Relaxed structures: P4/mcc TaTe4(100) on Im-3m W(100)

2 cells of TaTe4(100) on 9 of W(100), with [01-1] along [001]; the film is strained by +2.3% and −2.4% in the plane and −0.3% along its normal. The learned potential PET-MAD placed the film on the substrate, for up to three pairs of terminations. DFT then relaxed up to 6 Å on each side of the interface, with the rest of the substrate held and the rest of the film rigid, and the same atoms of each slab alone.

The interface (8 Ta, 32 Te and 72 W atoms), relaxed in r2SCAN+rVV10:
112
Lattice="9.4765 0 0 0 9.4765 0 0 0 38.4" pbc="T T F"
W 1.586 1.579 7.156
W 4.745 1.579 7.156
W 7.904 1.579 7.156
W 1.586 4.738 7.156
W 4.745 4.738 7.156
W 7.904 4.738 7.156
W 1.586 7.897 7.156
W 4.745 7.897 7.156
W 7.904 7.897 7.156
W 0.002 0.001 8.551
W 3.161 0.001 8.551
W 6.32 0.001 8.551
W 0.002 3.159 8.551
W 3.161 3.159 8.551
W 6.32 3.159 8.551
W 0.002 6.318 8.551
W 3.161 6.318 8.551
W 6.32 6.318 8.551
W 1.58 1.579 10.202
W 4.739 1.579 10.202
W 7.898 1.579 10.202
W 1.58 4.738 10.202
W 4.739 4.738 10.202
W 7.898 4.738 10.202
W 1.58 7.897 10.202
W 4.739 7.897 10.202
W 7.898 7.897 10.202
W 0 0 11.746
W 3.159 0 11.746
W 6.318 0 11.746
W 0 3.159 11.746
W 3.159 3.159 11.746
W 6.318 3.159 11.746
W 0 6.318 11.746
W 3.159 6.318 11.746
W 6.318 6.318 11.746
W 1.593 1.579 13.335
W 4.723 1.578 13.334
W 7.896 1.579 13.3
W 7.896 4.752 13.335
W 7.895 7.882 13.334
W 1.586 4.745 13.364
W 4.729 4.744 13.367
W 1.586 7.888 13.367
W 4.727 7.886 13.369
W 0.01 3.168 14.869
W 3.154 3.16 14.916
W 6.301 3.171 14.866
W 0.002 6.312 14.916
W 6.31 6.314 14.916
W 0.012 9.459 14.865
W 3.155 9.469 14.916
W 6.298 9.456 14.86
W 3.154 6.313 14.957
W 7.889 1.571 16.329
W 1.572 1.577 16.48
W 4.746 1.573 16.48
W 7.895 4.73 16.48
W 7.891 7.905 16.48
W 1.572 4.73 16.561
W 4.735 4.732 16.569
W 1.574 7.893 16.568
W 4.732 7.891 16.579
W 6.397 0.08 17.914
W 9.373 0.108 17.916
W 9.34 3.022 17.919
W 6.426 3.054 17.916
W 3.141 0.028 18.063
W 3.198 3.111 18.066
W 3.134 6.293 18.148
W 6.346 6.299 18.063
W 9.43 6.356 18.066
Te 1.336 4.495 19.576
Te 5.005 4.489 19.682
Te 4.946 8.105 19.678
Te 1.33 8.163 19.683
Te 7.847 1.528 19.872
Te 3.116 1.64 20.659
Te 7.959 6.274 20.659
Te 2.846 6.003 21.964
Te 9.311 2.99 22.922
Ta 4.572 1.342 22.998
Ta 2.514 3.449 23.039
Ta 0.293 5.67 23.039
Ta 7.663 7.728 22.999
Te 5.435 3.785 23.076
Te 0.629 8.591 23.077
Te 4.831 7.987 23.368
Te 6.817 0.497 24.562
Te 2.849 1.551 25.023
Te 7.872 6.005 25.023
Te 2.163 5.318 25.141
Te 4.497 2.913 27.207
Te 0.676 3.83 27.204
Te 9.236 7.652 27.207
Te 5.415 8.568 27.204
Te 2.221 0.632 28.459
Te 7.697 1.371 28.454
Te 6.959 5.37 28.459
Te 2.958 6.11 28.454
Ta 4.959 0.999 29.319
Ta 2.59 3.371 29.32
Ta 0.221 5.738 29.319
Ta 7.329 8.11 29.32
Te 9.383 3.054 30.41
Te 5.271 3.683 30.416
Te 4.645 7.792 30.41
Te 0.533 8.422 30.416
Te 6.571 0.243 31.539
Te 3.349 1.758 31.539
Te 1.833 4.981 31.539
Te 8.087 6.496 31.539

The strained slab of P4/mcc TaTe4(100) alone (8 Ta and 32 Te atoms), relaxed in r2SCAN+rVV10:
40
Lattice="9.4765 0 0 0 9.4765 0 0 0 24" pbc="T T F"
Te 4.04 2.459 6.472
Te 0.839 3.996 6.473
Te 8.778 7.197 6.472
Te 5.577 8.735 6.473
Te 2.106 0.525 7.666
Te 7.51 1.192 7.665
Te 6.844 5.264 7.666
Te 2.772 5.93 7.665
Ta 4.807 0.86 8.706
Ta 2.44 3.227 8.706
Ta 0.069 5.598 8.706
Ta 7.178 7.966 8.706
Te 9.183 2.865 9.623
Te 5.172 3.592 9.624
Te 4.445 7.603 9.623
Te 0.434 8.33 9.624
Te 6.669 0.35 10.853
Te 2.948 1.367 10.855
Te 1.931 5.088 10.853
Te 7.686 6.106 10.855
Te 4.353 2.768 13.029
Te 0.532 3.684 13.026
Te 9.091 7.506 13.029
Te 5.27 8.422 13.026
Te 2.076 0.486 14.281
Te 7.552 1.226 14.276
Te 6.815 5.225 14.281
Te 2.814 5.964 14.276
Ta 4.815 0.854 15.141
Ta 2.446 3.226 15.142
Ta 0.077 5.592 15.141
Ta 7.184 7.964 15.142
Te 9.239 2.908 16.232
Te 5.127 3.538 16.238
Te 4.501 7.647 16.232
Te 0.389 8.276 16.238
Te 6.427 0.097 17.361
Te 3.204 1.612 17.361
Te 1.688 4.835 17.361
Te 7.942 6.35 17.361
